Relaxed surfaces of ThB2O5 (C2/c)

Miller indices refer to the conventional cell with roughly a = 11.6 Å, b = 6.9 Å, c = 10.3 Å, beta = 101.7°. A slab's termination, or an adsorbate's site, needn't be the most stable one. Unless it was free, the lattice is the bulk crystal's, which may come from another functional.

A (010) slab (24 B, 60 O and 12 Th atoms), relaxed in r2SCAN:
96
Lattice="10.3013 0 0 2.3135 11.3526 0 0 0 25.5186" pbc="T T F"
O 7.582 2.286 7.894
O 10.184 9.067 7.894
O 3.98 3.316 8.48
O 3.484 8.037 8.48
O 6.183 0.476 8.69
O 11.582 10.876 8.69
B 6.963 1.589 8.881
O 7.58 5.405 8.909
O 10.185 5.947 8.909
B 10.802 9.763 8.881
O 10.37 1.625 9.002
O 7.396 9.728 9.002
B 0.055 0.241 9.071
Th 8.977 3.56 9.06
B 1.125 5.411 9.143
B 6.339 5.942 9.143
Th 8.788 7.793 9.06
B 7.409 11.112 9.071
O 1.137 4.029 9.176
O 6.327 7.324 9.176
O 5.22 5.217 9.38
O 2.244 6.135 9.38
O 3.901 0.303 9.484
B 4.427 4.103 9.485
B 3.037 7.25 9.485
O 3.564 11.05 9.484
Th 2.448 2.115 9.611
Th 5.016 9.237 9.611
O 7.269 2.04 10.17
O 10.496 9.313 10.17
O 3.942 3.744 10.746
O 3.522 7.609 10.746
O 9.143 3.519 11.343
O 8.623 7.834 11.343
O 2.087 2.109 11.876
O 5.377 9.243 11.876
O 10.404 5.273 12.281
O 7.362 6.079 12.281
O 9.09 0.267 12.42
B 9.683 4.132 12.443
B 8.083 7.22 12.443
O 8.675 11.086 12.42
Th 7.536 2.012 12.47
Th 10.229 9.34 12.47
B 6.287 5.379 12.742
B 11.478 5.973 12.742
B 5.171 0.297 12.777
O 5.123 1.661 12.755
O 6.335 4.016 12.764
O 11.431 7.337 12.764
O 2.341 9.692 12.755
B 2.293 11.055 12.777
Th 3.922 3.664 13.049
Th 3.543 7.689 13.049
B 1.775 1.544 13.075
O 2.368 5.409 13.098
O 5.096 5.943 13.098
B 5.689 9.809 13.075
O 1.054 0.403 13.238
O 6.41 10.95 13.238
O 9.371 3.567 13.642
O 8.395 7.786 13.642
O 2.315 2.158 14.176
O 5.149 9.195 14.176
O 7.516 1.933 14.773
O 10.25 9.42 14.773
O 4.189 3.637 15.349
O 3.275 7.716 15.349
Th 9.01 3.561 15.908
Th 8.755 7.792 15.908
B 7.031 1.573 16.034
O 7.557 5.373 16.035
O 10.208 5.979 16.035
B 10.734 9.779 16.034
O 6.238 0.459 16.138
O 11.528 10.894 16.138
O 10.321 1.647 16.343
O 7.444 9.705 16.343
B 10.333 0.266 16.376
B 11.403 5.435 16.447
B 6.363 5.917 16.447
B 7.432 11.087 16.376
Th 2.481 2.116 16.458
O 1.089 4.052 16.517
O 6.376 7.301 16.517
Th 4.983 9.236 16.458
O 3.878 0.271 16.609
B 4.495 4.087 16.638
B 2.969 7.265 16.638
O 3.586 11.082 16.609
O 5.275 5.2 16.829
O 2.189 6.153 16.829
O 7.478 2.36 17.038
O 10.287 8.992 17.038
O 3.876 3.391 17.624
O 3.588 7.962 17.624

A (001) slab (16 B, 40 O and 8 Th atoms), relaxed in r2SCAN:
64
Lattice="6.7569 0 0 3.1763 5.9638 0 0 0 35.8072" pbc="T T F"
O 5.913 2.522 8.545
O 4.261 0.897 8.583
B 4.591 2.24 8.747
B 3.298 0.171 9.215
O 3.663 3.16 9.211
O 2.011 0.634 9.421
O 6.735 4.89 9.712
Th 7.716 2.735 9.792
Th 4.476 4.738 10.853
O 6.799 0.795 11.151
O 5.862 2.891 11.34
B 5.725 1.541 11.54
O 2.182 3.63 11.535
O 4.519 1.045 11.941
O 5.876 5.611 12.529
B 3.889 0.243 12.844
B 2.62 3.497 12.825
O 3.771 4.169 13.128
O 2.057 2.671 13.748
O 4.332 0.052 14.126
B 7.685 2.151 14.301
O 6.533 2.844 14.523
O 0.925 0.855 14.748
Th 5.311 4.816 14.797
Th 5.543 0.899 15.953
O 4.326 2.907 15.979
O 3.132 4.867 16.283
B 3.197 3.516 16.46
O 6.561 5.54 16.637
O 2.206 2.749 16.994
O 6.805 2.017 17.598
B 3.448 0.087 17.902
B 7.951 2.7 17.905
O 4.595 0.77 18.209
O 2.436 0.038 18.813
O 8.015 3.212 19.17
B 4.621 5.235 19.347
O 4.687 3.884 19.524
O 3.492 5.844 19.828
Th 5.857 1.888 19.855
Th 2.507 3.935 21.01
O 3.718 1.932 21.059
O 8.042 5.907 21.284
B 3.715 0.636 21.506
O 7.068 2.735 21.681
O 2.585 0.117 22.059
O 4.048 4.582 22.679
B 7.511 2.544 22.963
B 5.199 5.254 22.982
O 1.943 3.14 23.278
O 6.88 1.742 23.866
B 5.674 1.246 24.267
O 5.637 5.121 24.272
O 8.714 5.86 24.467
O 4.6 1.993 24.656
Th 3.342 4.013 24.954
Th 3.683 0.053 26.015
O 7.841 3.861 26.095
O 2.632 2.153 26.386
B 8.102 2.616 26.592
O 4.156 5.591 26.596
B 6.809 0.548 27.061
O 7.139 1.89 27.224
O 5.487 0.265 27.263

A (100) slab (16 B, 40 O and 8 Th atoms), relaxed in r2SCAN with the first 32 atoms held:
64
Lattice="6.9561 0 0 0 10.3013 0 0 0 26.4287" pbc="T T F"
O 2.563 0.916 11.105
O 0.268 1.215 11.14
O 4.393 6.066 11.105
O 6.688 6.366 11.14
Th 4.876 1.256 11.15
Th 2.08 6.407 11.15
O 1.719 4.013 11.558
O 5.237 9.164 11.558
B 1.37 0.615 11.692
B 5.586 5.765 11.692
O 5.738 4.996 12.805
O 1.218 10.147 12.805
O 4.834 2.758 12.942
B 1.71 4.053 12.926
O 2.123 7.909 12.942
B 5.246 9.204 12.926
O 4.834 0.079 13.486
B 5.246 3.935 13.503
O 2.123 5.229 13.486
B 1.71 9.085 13.503
O 1.218 2.992 13.624
O 5.738 8.142 13.624
B 1.37 2.222 14.737
B 5.586 7.373 14.737
O 5.237 3.975 14.87
O 1.719 9.125 14.87
O 0.268 1.622 15.289
Th 4.876 1.581 15.279
O 2.563 1.921 15.324
Th 2.08 6.732 15.279
O 6.688 6.773 15.289
O 4.393 7.072 15.324
O 4.65 4.353 8.222
O 2.306 9.504 8.222
O 2.777 1.468 8.279
O 4.179 6.619 8.279
B 3.24 0.205 8.495
B 3.716 5.356 8.495
O 2.476 5.061 9.056
O 4.481 10.212 9.056
B 4.985 3.442 9.178
B 1.971 8.592 9.178
O 6.233 2.916 9.329
O 0.723 8.066 9.329
Th 1.631 2.778 9.614
Th 5.325 7.928 9.614
O 4.014 3.059 10.098
O 2.943 8.209 10.098
O 2.943 4.929 16.331
O 4.014 10.08 16.331
Th 1.631 0.059 16.815
Th 5.325 5.21 16.815
O 0.723 5.072 17.1
O 6.233 10.223 17.1
B 1.971 4.546 17.25
B 4.985 9.697 17.25
O 4.481 2.927 17.373
O 2.476 8.077 17.373
B 3.24 2.632 17.934
B 3.716 7.782 17.934
O 2.777 1.369 18.149
O 4.179 6.519 18.149
O 2.306 3.635 18.206
O 4.65 8.785 18.206

A (101) slab (32 B, 80 O and 16 Th atoms), relaxed in r2SCAN:
128
Lattice="6.9561 0 0 0 16.971 0 0 0 28.3927" pbc="T T F"
O 1.852 8.05 7.86
O 1.626 16.535 7.86
O 5.008 5.604 7.98
O 5.427 14.089 7.98
O 1.438 5.766 8.522
O 2.04 14.251 8.522
O 0.44 3.604 8.691
O 3.038 12.09 8.691
O 3.863 1.407 8.797
B 1.542 4.439 8.791
B 1.792 7.063 8.788
O 6.571 9.893 8.797
B 1.936 12.925 8.791
B 1.686 15.549 8.788
B 4.967 0.581 8.895
O 6.163 1.255 8.93
B 5.467 9.067 8.895
O 4.271 9.741 8.93
Th 5.039 3.614 9.013
B 5.315 6.393 9.034
O 5.607 7.728 9.002
Th 5.395 12.099 9.013
B 5.119 14.879 9.034
O 4.827 16.214 9.002
Th 1.521 1.383 9.13
O 2.705 3.781 9.109
Th 1.957 9.869 9.13
O 0.773 12.266 9.109
O 2.018 7.495 10.098
O 1.46 15.981 10.098
O 5.393 5.716 10.254
O 5.042 14.202 10.254
O 5.287 3.287 11.262
O 5.147 11.773 11.262
O 1.422 1.408 11.423
O 2.056 9.893 11.423
O 4.695 1.162 12.082
O 5.74 9.647 12.082
B 5.223 2.398 12.309
O 0.945 5.115 12.342
B 5.211 10.883 12.309
O 2.533 13.601 12.342
Th 2.093 7.462 12.392
O 6.705 7.529 12.427
B 5.597 8.333 12.417
Th 1.385 15.948 12.392
O 3.729 16.014 12.427
B 4.837 16.818 12.417
B 2.145 4.497 12.523
O 3.247 5.309 12.484
Th 5.591 5.372 12.54
B 1.333 12.982 12.523
O 0.231 13.794 12.484
Th 4.843 13.858 12.54
B 1.809 1.92 12.635
B 1.669 10.405 12.635
O 4.409 7.714 12.66
O 6.026 16.2 12.66
O 2.308 3.175 12.806
O 1.17 11.661 12.806
O 5.614 2.885 13.514
O 4.82 11.371 13.514
O 1.762 1.052 13.684
O 1.716 9.537 13.684
O 1.762 7.12 14.709
O 1.716 15.605 14.709
O 5.614 5.287 14.878
O 4.82 13.772 14.878
O 2.308 4.997 15.587
O 1.17 13.482 15.587
O 4.409 0.458 15.732
O 6.026 8.943 15.732
B 1.809 6.252 15.758
B 1.669 14.738 15.758
Th 5.591 2.8 15.853
O 3.247 2.863 15.909
B 2.145 3.675 15.87
O 0.231 11.349 15.909
Th 4.843 11.285 15.853
B 1.333 12.161 15.87
O 6.705 0.643 15.966
Th 2.093 0.71 16.001
B 4.837 8.325 15.976
O 3.729 9.129 15.966
Th 1.385 9.195 16.001
B 5.597 16.81 15.976
O 0.945 3.057 16.05
B 5.223 5.774 16.084
O 2.533 11.542 16.05
B 5.211 14.26 16.084
O 4.695 7.01 16.31
O 5.74 15.496 16.31
O 1.422 6.764 16.97
O 2.056 15.25 16.97
O 5.287 4.885 17.13
O 5.147 13.37 17.13
O 5.393 2.456 18.139
O 5.042 10.941 18.139
O 2.018 0.677 18.295
O 1.46 9.162 18.295
O 2.705 4.391 19.284
Th 1.521 6.789 19.262
O 0.773 12.877 19.284
Th 1.957 15.274 19.262
O 5.607 0.444 19.391
B 5.315 1.779 19.359
Th 5.039 4.558 19.38
O 4.827 8.929 19.391
B 5.119 10.264 19.359
Th 5.395 13.044 19.38
O 6.163 6.917 19.463
B 4.967 7.591 19.497
O 4.271 15.402 19.463
B 5.467 16.076 19.497
B 1.792 1.109 19.605
B 1.542 3.733 19.602
O 3.863 6.764 19.595
B 1.686 9.594 19.605
B 1.936 12.218 19.602
O 6.571 15.25 19.595
O 0.44 4.568 19.701
O 3.038 13.053 19.701
O 1.438 2.406 19.871
O 2.04 10.892 19.871
O 5.008 2.568 20.413
O 5.427 11.054 20.413
O 1.852 0.122 20.533
O 1.626 8.608 20.533

A (10-1) slab (24 B, 60 O and 12 Th atoms), relaxed in r2SCAN:
96
Lattice="6.9561 0 0 0 13.8812 0 0 0 27.8284" pbc="T T F"
O 2.742 0.161 8.52
B 4.139 0.215 8.454
O 0.736 7.102 8.52
B 6.295 7.155 8.454
O 4.82 1.401 8.56
O 5.513 6.037 8.626
O 5.614 8.341 8.56
O 4.921 12.978 8.626
O 0.349 3.584 8.706
O 3.129 10.525 8.706
Th 5.06 3.721 8.842
Th 5.375 10.662 8.842
O 2.805 3.78 8.896
O 0.673 10.721 8.896
B 1.519 3.817 9.376
B 1.959 10.758 9.376
B 2.302 0.297 9.82
B 1.176 7.238 9.82
O 1.004 0.373 10.245
O 2.474 7.313 10.245
Th 5.729 0.292 10.74
O 1.343 4.183 10.725
Th 4.705 7.233 10.74
O 2.135 11.123 10.725
O 3.289 0.382 10.801
O 0.189 7.323 10.801
O 5.412 2.633 10.907
O 5.022 9.574 10.907
O 4.899 4.891 11.053
O 5.535 11.831 11.053
B 5.385 3.773 11.676
B 5.049 10.714 11.676
B 1.805 4.169 11.991
B 1.673 11.11 11.991
O 2.26 3.05 12.667
O 1.218 9.991 12.667
O 6.843 0.708 12.817
O 1.758 5.313 12.77
O 3.591 7.649 12.817
O 1.72 12.253 12.77
Th 2.232 0.696 12.897
O 5.92 3.731 12.922
Th 1.246 7.637 12.897
O 4.514 10.672 12.922
O 4.559 0.427 13.095
O 5.875 7.368 13.095
B 5.75 0.776 13.647
B 4.684 7.717 13.647
B 5.75 4.213 14.181
B 4.684 11.154 14.181
O 4.559 4.562 14.733
O 5.875 11.503 14.733
O 5.92 1.259 14.907
Th 2.232 4.293 14.932
O 4.514 8.199 14.907
Th 1.246 11.234 14.932
O 6.843 4.282 15.012
O 3.591 11.222 15.012
O 1.72 6.617 15.058
O 1.758 13.558 15.058
O 2.26 1.939 15.162
O 1.218 8.88 15.162
B 1.805 0.82 15.838
B 1.673 7.761 15.838
B 5.385 1.216 16.153
B 5.049 8.157 16.153
O 4.899 0.099 16.775
O 5.535 7.039 16.775
O 5.412 2.356 16.921
O 5.022 9.297 16.921
O 3.289 4.607 17.028
O 0.189 11.548 17.028
O 1.343 0.807 17.103
Th 5.729 4.697 17.088
O 2.135 7.748 17.103
Th 4.705 11.638 17.088
O 1.004 4.617 17.583
O 2.474 11.557 17.583
B 2.302 4.692 18.008
B 1.176 11.633 18.008
B 1.519 1.172 18.452
B 1.959 8.113 18.452
O 2.805 1.209 18.932
O 0.673 8.15 18.932
Th 5.06 1.269 18.987
Th 5.375 8.209 18.987
O 0.349 1.406 19.123
O 3.129 8.346 19.123
O 4.921 5.893 19.202
O 5.513 12.834 19.202
O 4.82 3.589 19.269
O 2.742 4.828 19.308
O 5.614 10.529 19.269
O 0.736 11.769 19.308
B 4.139 4.775 19.375
B 6.295 11.715 19.375

A (111) slab (24 B, 60 O and 12 Th atoms), relaxed in r2SCAN:
96
Lattice="6.7569 0 0 1.817 12.2964 0 0 0 29.9928" pbc="T T F"
O 1.922 7.641 7.721
O 3.776 4.134 7.834
O 4.728 10.403 7.893
O 6.704 9.007 8.141
O 0.912 1.415 8.203
O 5.511 2.544 8.498
B 7.613 8.023 8.499
B 4.881 3.765 8.554
B 5.767 9.9 8.636
B 6.428 1.549 8.764
Th 3.033 6.015 8.803
Th 3.59 11.864 9.149
O 5.305 4.767 9.422
O 6.126 0.504 9.638
O 7.493 7.29 9.668
O 5.832 10.417 9.922
O 1.757 4.833 10.237
O 4.253 7.151 10.361
O 2.434 10.513 10.582
O 3.001 0.641 10.741
O 2.924 3.012 11.144
B 1.779 3.735 11.073
Th 6.421 5.857 11.075
B 3.457 1.783 11.363
Th 6.992 11.662 11.421
B 4.345 7.934 11.488
B 2.352 9.596 11.602
O 0.666 3.537 11.818
O 3.345 8.734 11.936
O 4.558 1.641 12.147
O 5.471 7.791 12.237
O 7.981 9.639 12.362
O 5.203 4.712 12.741
O 6.801 0.423 12.803
O 7.703 6.595 12.917
O 3.092 5.661 13.156
O 5.787 10.825 13.28
B 4.062 4.767 13.496
B 1.142 0.26 13.604
Th 6.158 2.655 13.587
B 2.094 6.454 13.644
O 3.479 11.312 13.796
B 4.629 10.598 13.958
Th 6.769 8.547 14.057
O 1.582 1.385 14.242
O 3.964 3.841 14.49
O 2.182 7.213 14.775
O 4.629 9.51 14.793
O 4.953 1.459 15.2
O 0.644 3.756 15.218
O 5.619 7.128 15.503
O 8.001 9.584 15.751
Th 2.814 2.422 15.935
B 4.954 0.371 16.035
O 7.921 11.953 16.197
B 0.731 4.515 16.349
Th 3.425 8.314 16.406
B 1.683 10.71 16.389
B 5.52 6.202 16.497
O 3.795 0.144 16.713
O 6.491 5.308 16.837
O 1.879 4.374 17.076
O 2.781 10.546 17.19
O 4.379 6.257 17.252
O 1.602 1.33 17.631
O 4.111 3.178 17.756
O 5.025 9.328 17.845
O 6.238 2.235 18.057
O 2.16 7.432 18.174
B 0.473 1.373 18.391
B 5.238 3.035 18.505
B 6.126 9.186 18.629
Th 4.407 11.604 18.572
O 6.659 7.957 18.849
Th 3.161 5.112 18.918
B 7.804 7.234 18.92
O 6.581 10.329 19.252
O 0.391 0.456 19.41
O 5.33 3.818 19.632
O 1.069 6.136 19.756
O 3.751 0.552 20.071
O 2.09 3.679 20.325
O 3.457 10.465 20.355
O 4.277 6.202 20.571
Th 7.809 11.401 20.844
Th 6.55 4.954 21.19
B 3.155 9.42 21.229
B 3.816 1.069 21.357
B 4.701 7.204 21.439
B 1.969 2.946 21.493
O 4.071 8.425 21.495
O 1.913 9.554 21.79
O 2.878 1.962 21.852
O 4.854 0.566 22.1
O 5.807 6.835 22.159
O 0.903 3.328 22.271

A (10-1) slab (24 B, 60 O and 12 Th atoms), relaxed in r2SCAN with the first 36 atoms held:
96
Lattice="6.9561 0 0 0 13.8812 0 0 0 27.8196" pbc="T T F"
B 1.37 3.751 11.585
B 2.108 10.691 11.585
B 2.108 0.226 12.022
B 1.37 7.166 12.022
O 0.915 0.533 12.606
O 2.563 7.473 12.606
O 3.21 0.332 12.831
O 0.268 7.272 12.831
Th 5.558 0.3 12.859
O 5.237 2.633 12.941
O 1.218 4.218 12.854
Th 4.876 7.24 12.859
O 5.197 9.574 12.941
O 2.26 11.159 12.854
O 4.834 4.91 13.056
O 5.601 11.851 13.056
B 5.246 3.775 13.695
B 5.188 10.715 13.695
B 1.71 4.179 14.124
B 1.768 11.119 14.124
O 2.123 3.043 14.764
O 1.356 9.984 14.764
O 1.719 5.32 14.878
O 1.759 12.261 14.878
Th 2.08 0.713 14.961
O 6.688 0.681 14.989
O 5.738 3.735 14.965
O 3.746 7.622 14.989
Th 1.398 7.654 14.961
O 4.696 10.676 14.965
O 4.393 0.48 15.213
O 6.041 7.421 15.213
B 5.586 0.787 15.797
B 4.848 7.728 15.797
B 5.586 4.203 16.235
B 4.848 11.143 16.235
B 5.039 2.084 8.434
O 6.163 2.853 8.42
B 5.395 9.025 8.434
O 4.271 9.794 8.42
O 5.09 0.68 8.507
O 5.344 7.62 8.507
O 3.86 2.768 8.68
O 6.574 9.708 8.68
Th 1.5 3.082 8.816
O 1.715 5.356 8.834
Th 1.978 10.023 8.816
O 1.763 12.297 8.834
O 1.491 0.863 8.947
O 1.987 7.804 8.947
B 1.68 6.572 9.47
B 1.798 13.512 9.47
B 5.273 0.296 9.816
B 5.161 7.237 9.816
O 4.954 5.975 10.317
O 5.48 12.916 10.317
O 5.25 1.322 10.754
O 0.274 3.573 10.794
Th 4.904 3.714 10.75
O 1.238 6.565 10.805
O 5.185 8.263 10.754
O 3.204 10.514 10.794
Th 5.53 10.654 10.75
O 2.24 13.506 10.805
O 2.577 3.439 11.014
O 0.901 10.38 11.014
O 4.379 4.514 16.805
O 6.055 11.455 16.805
O 5.718 1.388 17.015
O 6.682 4.38 17.026
O 4.716 8.329 17.015
O 3.752 11.321 17.026
Th 2.052 4.24 17.069
O 1.707 6.631 17.065
Th 1.426 11.18 17.069
O 1.772 13.572 17.065
O 2.002 1.978 17.503
O 1.476 8.919 17.503
B 1.795 0.716 18.004
B 1.683 7.657 18.004
B 5.276 1.382 18.349
B 5.158 8.322 18.349
O 4.969 0.15 18.873
O 5.465 7.09 18.873
O 5.241 2.597 18.985
Th 5.456 4.871 19.004
O 5.193 9.538 18.985
Th 4.978 11.812 19.004
O 3.096 5.186 19.139
O 0.382 12.126 19.139
O 1.612 0.333 19.312
O 1.866 7.274 19.312
O 0.793 5.1 19.4
B 1.917 5.869 19.385
O 2.685 12.041 19.4
B 1.561 12.81 19.385

A (111) slab (24 B, 60 O and 12 Th atoms), relaxed in r2SCAN:
96
Lattice="6.7569 0 0 1.817 12.2964 0 0 0 29.8665" pbc="T T F"
O 1.387 4.615 7.62
O 4.738 6.842 7.754
O 3.658 0.489 7.935
O 2.021 10.569 7.951
O 2.76 2.726 8.336
B 1.667 3.553 8.437
B 3.631 1.69 8.59
Th 6.457 5.7 8.64
O 3.391 8.674 8.646
B 4.48 7.831 8.667
B 2.324 9.531 8.791
Th 7.118 11.663 8.994
O 0.713 3.382 9.44
O 4.647 1.799 9.543
O 5.463 7.923 9.653
O 1.408 9.397 9.836
O 5.207 4.693 10.227
O 6.784 0.385 10.372
O 7.674 6.488 10.378
O 3.067 5.578 10.607
O 5.914 10.804 10.744
B 4.058 4.735 10.99
B 1.175 0.232 11.119
Th 6.153 2.627 11.126
B 2.084 6.372 11.101
O 3.598 11.32 11.132
B 4.715 10.592 11.385
Th 6.799 8.503 11.459
O 1.559 1.322 11.829
O 4 3.85 12.015
O 2.176 7.156 12.205
O 4.67 9.52 12.22
O 4.877 1.408 12.678
O 0.686 3.752 12.743
O 5.594 7.105 12.935
O 8.033 9.55 13.178
B 4.915 0.326 13.52
Th 2.801 2.425 13.458
O 7.889 11.915 13.63
Th 3.441 8.302 13.824
B 1.698 10.689 13.803
B 0.759 4.534 13.859
B 5.524 6.197 13.948
O 3.785 0.103 14.243
O 6.522 5.345 14.312
O 1.897 4.396 14.607
O 2.832 10.57 14.559
O 4.38 6.232 14.703
O 1.621 1.331 15.163
O 4.105 3.168 15.259
O 4.987 9.29 15.307
O 6.236 2.218 15.555
O 2.217 7.46 15.623
B 0.478 1.366 15.919
B 5.242 3.029 16.007
Th 4.378 11.558 16.043
B 6.121 9.17 16.063
O 6.687 7.945 16.237
B 1.087 7.237 16.347
Th 3.201 5.138 16.409
O 6.542 10.31 16.688
O 0.408 0.458 16.932
O 5.316 3.811 17.124
O 1.125 6.155 17.188
O 3.149 10.339 17.646
O 3.826 0.407 17.662
O 2.002 3.713 17.852
O 4.443 6.241 18.038
Th 7.777 11.356 18.408
B 3.104 9.267 18.482
Th 6.606 4.936 18.741
B 4.827 7.331 18.748
O 4.221 8.539 18.734
B 3.917 1.191 18.766
B 1.944 2.828 18.877
O 1.905 9.056 19.122
O 2.935 1.985 19.26
O 5.085 1.075 19.489
O 5.974 7.178 19.495
O 0.795 2.87 19.639
O 6.41 10.462 20.031
O 2.356 11.937 20.214
O 1.355 5.764 20.324
O 5.289 4.182 20.427
Th 7.458 8.196 20.872
B 5.495 10.328 21.075
Th 6.302 1.864 21.226
O 4.427 11.186 21.22
B 3.339 12.029 21.2
B 2.371 5.873 21.277
B 4.335 4.01 21.43
O 3.242 4.837 21.531
O 2.344 7.074 21.931
O 5.798 9.29 21.916
O 1.264 0.721 22.113
O 4.614 2.948 22.247
